Relaxed structures: P3121 GeO2(01-11) on P3121 GaPO4(10-12)

2 cells of GeO2(01-11) on 1 of GaPO4(10-12), with [2-1-10] along [1-210]; the film is strained by −1.7% and −2.1% in the plane and +1.8% along its normal. The learned potential PET-MAD placed the film on the substrate, for up to three pairs of terminations. DFT then relaxed up to 6 Å on each side of the interface, with the rest of the substrate held and the rest of the film rigid, and the same atoms of each slab alone.

The interface (18 Ga, 36 Ge, 144 O and 18 P atoms), relaxed in r2SCAN+rVV10:
216
Lattice="4.8423 0 0 0 13.858 0 0 0 56" pbc="T T F"
O 4.545 3.395 6.978
O 3.987 0.604 8.104
O 1.042 12.638 8.088
P 3.883 3.861 8.193
O 4.039 5.474 8.301
O 2.362 3.64 8.377
O 3.94 10.271 8.642
P 0.245 13.81 8.793
Ga 0.553 11.266 9.138
O 1.285 0.82 9.523
Ga 1.339 2.66 9.482
O 4.514 3.381 9.555
Ga 3.363 6.279 9.68
O 3.338 8.084 9.669
P 3.199 9.589 9.794
O 1.724 10.024 9.814
O 4.498 12.77 10.018
O 1.719 5.833 10.321
O 3.863 10.054 11.12
O 1.839 2.99 11.253
O 4.416 5.927 11.547
Ga 3.556 13.248 11.536
O 3.6 1.192 11.625
P 1.1 6.368 11.601
O 1.146 7.889 11.602
O 1.867 12.585 11.803
P 2.663 2.225 12.268
Ga 0.152 9.248 12.315
O 1.787 5.778 12.833
O 4.468 12.459 12.931
O 3.561 3.264 12.989
Ga 3.517 5.095 13.008
O 1.246 10.503 13
P 1.093 12.027 13.013
O 1.773 1.484 13.289
O 4.077 8.337 13.586
O 1.656 12.543 14.34
O 4.194 5.538 14.637
Ga 1.096 1.927 14.918
O 1.139 3.758 14.937
P 3.514 8.853 14.913
O 3.668 10.377 14.926
O 2.047 8.421 14.995
O 4.245 1.305 15.144
P 0.236 4.78 15.632
Ga 2.65 11.709 15.632
O 4.245 8.256 16.12
O 2.047 1.139 16.27
O 1.139 5.802 16.328
Ga 1.096 7.633 16.347
O 3.668 13.041 16.339
P 3.514 0.708 16.351
O 4.194 4.022 16.627
O 1.656 10.875 16.924
O 4.077 1.223 17.678
O 1.773 8.076 17.976
Ga 3.517 4.465 18.256
O 3.561 6.296 18.275
O 4.468 10.96 18.333
P 1.093 11.391 18.252
O 1.246 12.915 18.264
O 1.823 3.843 18.483
Ga 0.229 0.389 18.971
P 2.657 7.318 18.971
O 1.823 10.794 19.458
O 4.468 3.677 19.608
O 1.246 1.721 19.677
P 1.093 3.246 19.69
O 3.561 8.34 19.666
Ga 3.517 10.171 19.685
O 1.773 6.56 19.965
O 4.077 13.413 20.263
O 1.656 3.761 21.017
O 4.194 10.614 21.314
P 3.514 0.071 21.59
O 3.668 1.595 21.602
Ga 1.096 7.004 21.595
O 1.139 8.834 21.613
O 2.046 13.492 21.691
O 4.241 6.395 21.774
Ga 2.647 2.925 22.306
P 0.25 9.871 22.311
O 4.25 13.328 22.802
O 2.058 6.241 22.94
O 3.675 4.267 22.966
P 3.526 5.792 22.993
O 1.171 10.894 22.985
Ga 1.101 12.721 23.051
O 4.218 9.139 23.348
O 1.627 2.074 23.561
O 4.122 6.313 24.303
O 1.731 13.063 24.722
O 1.337 4.169 24.847
P 1.101 2.65 24.89
O 4.448 2.317 24.997
Ga 3.607 9.603 24.991
O 3.662 11.431 25.029
O 1.895 9.152 25.395
Ga 0.289 5.477 25.574
P 2.782 12.507 25.675
O 1.797 2.014 26.094
O 1.362 6.835 26.219
O 3.681 13.609 26.209
O 4.498 8.723 26.315
Ga 3.555 1.598 26.419
P 1.133 8.326 26.427
O 4.203 4.739 26.937
O 2.012 11.84 26.881
O 1.597 8.697 27.881
O 4.028 1.998 28.102
Ge 4.722 5.173 28.518
Ge 2.437 12.256 28.557
O 2.04 0.065 28.738
O 1.598 4.864 28.724
O 4.443 6.899 28.713
O 4.128 11.853 28.708
Ge 0.71 8.065 29.323
Ge 3.145 1.268 29.393
O 1.697 11.28 29.792
O 4.026 4.426 29.932
O 4.546 9.312 29.998
Ge 2.325 4.12 30.12
Ge 4.834 11.03 30.079
O 2.067 2.392 30.188
O 1.856 7.373 30.43
O 4.195 0.401 30.495
O 4.281 11.586 31.634
O 1.792 4.734 31.665
Ge 4.832 0.947 32.011
Ge 2.409 7.876 32.005
O 2.19 9.608 32.032
O 4.599 2.671 32.06
O 1.646 0.425 32.151
O 4.079 7.395 32.155
Ge 0.822 3.823 32.8
Ge 3.253 10.753 32.795
O 4.083 0.26 33.435
O 1.662 7.189 33.435
O 4.622 4.972 33.574
Ge 4.837 6.705 33.578
O 2.2 11.901 33.574
Ge 2.416 13.634 33.578
O 1.827 2.934 33.922
O 4.248 9.863 33.922
O 1.83 0.299 35.133
O 4.251 7.228 35.133
Ge 2.414 3.459 35.476
O 2.2 5.192 35.477
Ge 4.836 10.388 35.476
O 4.622 12.121 35.477
O 4.083 2.976 35.621
O 1.662 9.905 35.621
Ge 3.248 6.34 36.26
Ge 0.827 13.269 36.26
O 1.662 2.777 36.903
O 4.083 9.706 36.903
O 4.622 0.56 37.042
Ge 4.837 2.292 37.047
O 2.2 7.489 37.042
Ge 2.416 9.221 37.047
O 4.248 5.451 37.39
O 1.827 12.38 37.39
O 4.251 2.816 38.601
O 1.83 9.745 38.601
O 2.2 0.78 38.946
Ge 4.836 5.976 38.944
O 4.622 7.709 38.946
Ge 2.414 12.905 38.944
O 1.662 5.492 39.089
O 4.083 12.421 39.089
Ge 3.248 1.928 39.729
Ge 0.827 8.857 39.729
O 4.083 5.293 40.372
O 1.662 12.222 40.372
O 2.2 3.076 40.51
Ge 2.416 4.809 40.515
O 4.622 10.005 40.51
Ge 4.837 11.738 40.515
O 4.248 1.038 40.858
O 1.827 7.967 40.858
O 1.83 5.332 42.069
O 4.251 12.261 42.069
Ge 4.836 1.563 42.412
O 4.622 3.296 42.414
Ge 2.414 8.492 42.412
O 2.2 10.225 42.414
O 1.662 1.08 42.558
O 4.083 8.009 42.558
Ge 0.849 4.423 43.189
Ge 3.27 11.352 43.189
O 4.558 5.575 43.833
O 2.137 12.504 43.833
Ge 2.377 0.335 43.953
O 4.075 0.918 43.967
Ge 4.798 7.264 43.953
O 1.654 7.847 43.967
O 1.831 3.576 44.332
O 4.252 10.505 44.332
O 1.717 0.861 45.472
O 4.138 7.79 45.472
Ge 2.328 4.191 45.916
O 1.838 5.907 45.858
Ge 4.749 11.12 45.916
O 4.259 12.836 45.858
Ge 0.083 0.548 45.958
O 4.036 3.99 46.038
Ge 2.504 7.477 45.958
O 1.615 10.919 46.038
O 4.3 1.5 47.189
O 1.563 3.334 47.191
O 1.879 8.429 47.189
O 3.984 10.263 47.191
Ge 4.675 3.273 47.574
Ge 2.254 10.202 47.574
O 4.077 3.854 48.997
O 1.656 10.783 48.997

The strained slab of P3121 GeO2(01-11) alone (36 Ge and 72 O atoms), relaxed in r2SCAN+rVV10:
108
Lattice="4.8423 0 0 0 13.858 0 0 0 35.84" pbc="T T F"
O 3.809 4.865 6.841
Ge 4.578 4.654 8.268
O 4.433 7.121 8.41
O 2.592 0.34 8.498
O 4.613 2.661 8.458
O 1.406 5.007 8.761
O 4.476 11.999 9.02
Ge 3.351 1.822 9.166
Ge 0.542 7.824 9.53
Ge 3.164 12.976 9.582
O 3.921 4.854 9.979
O 0.257 9.485 10.029
Ge 2.265 4.406 10.115
O 2.168 2.61 10.152
Ge 0.475 11.158 10.317
O 2.055 11.917 10.418
O 4.048 0.486 10.52
O 1.891 7.299 10.498
O 1.783 4.826 11.758
O 4.459 11.648 11.787
O 4.638 2.68 12.031
O 2.281 9.638 12.005
Ge 4.826 0.965 12.057
Ge 2.414 7.885 12.052
O 1.638 0.437 12.175
O 4.103 7.453 12.191
Ge 0.836 3.847 12.812
Ge 3.305 10.795 12.814
O 4.08 0.265 13.467
O 1.658 7.193 13.467
O 4.618 4.976 13.606
Ge 4.833 6.709 13.61
O 2.196 11.905 13.606
Ge 2.412 13.638 13.61
O 1.823 2.938 13.954
O 4.244 9.867 13.954
O 1.826 0.303 15.165
O 4.247 7.232 15.165
Ge 2.41 3.463 15.508
O 2.196 5.196 15.51
Ge 4.832 10.392 15.508
O 4.618 12.125 15.51
O 4.079 2.98 15.653
O 1.658 9.909 15.653
Ge 3.244 6.344 16.293
Ge 0.823 13.273 16.293
O 1.658 2.781 16.936
O 4.08 9.71 16.936
O 4.618 0.564 17.074
Ge 4.833 2.296 17.079
O 2.196 7.493 17.074
Ge 2.412 9.225 17.079
O 4.244 5.455 17.422
O 1.823 12.384 17.422
O 4.247 2.82 18.633
O 1.826 9.749 18.633
O 2.196 0.784 18.978
Ge 4.832 5.98 18.976
O 4.618 7.713 18.978
Ge 2.41 12.909 18.976
O 1.658 5.496 19.122
O 4.079 12.425 19.122
Ge 3.244 1.932 19.761
Ge 0.823 8.861 19.761
O 4.08 5.297 20.404
O 1.658 12.226 20.404
O 2.196 3.08 20.543
Ge 2.412 4.813 20.547
O 4.618 10.009 20.543
Ge 4.833 11.742 20.547
O 4.244 1.042 20.891
O 1.823 7.971 20.891
O 1.826 5.336 22.102
O 4.247 12.265 22.102
Ge 4.832 1.567 22.445
O 4.618 3.3 22.447
Ge 2.41 8.496 22.445
O 2.196 10.229 22.447
O 1.658 1.084 22.59
O 4.079 8.013 22.59
Ge 0.845 4.427 23.221
Ge 3.266 11.356 23.221
O 4.554 5.579 23.865
O 2.133 12.508 23.865
Ge 2.373 0.339 23.986
O 4.071 0.922 24
Ge 4.794 7.268 23.986
O 1.65 7.851 24
O 1.827 3.58 24.364
O 4.248 10.509 24.364
O 1.713 0.865 25.504
O 4.134 7.794 25.504
Ge 2.324 4.195 25.948
O 1.834 5.911 25.89
Ge 4.745 11.124 25.948
O 4.255 12.84 25.89
Ge 0.079 0.552 25.99
Ge 2.5 7.481 25.99
O 4.032 3.994 26.07
O 1.611 10.923 26.07
O 4.296 1.504 27.221
O 1.559 3.338 27.223
O 1.875 8.433 27.221
O 3.98 10.267 27.223
Ge 4.671 3.277 27.606
Ge 2.25 10.206 27.606
O 4.073 3.858 29.03
O 1.651 10.787 29.03
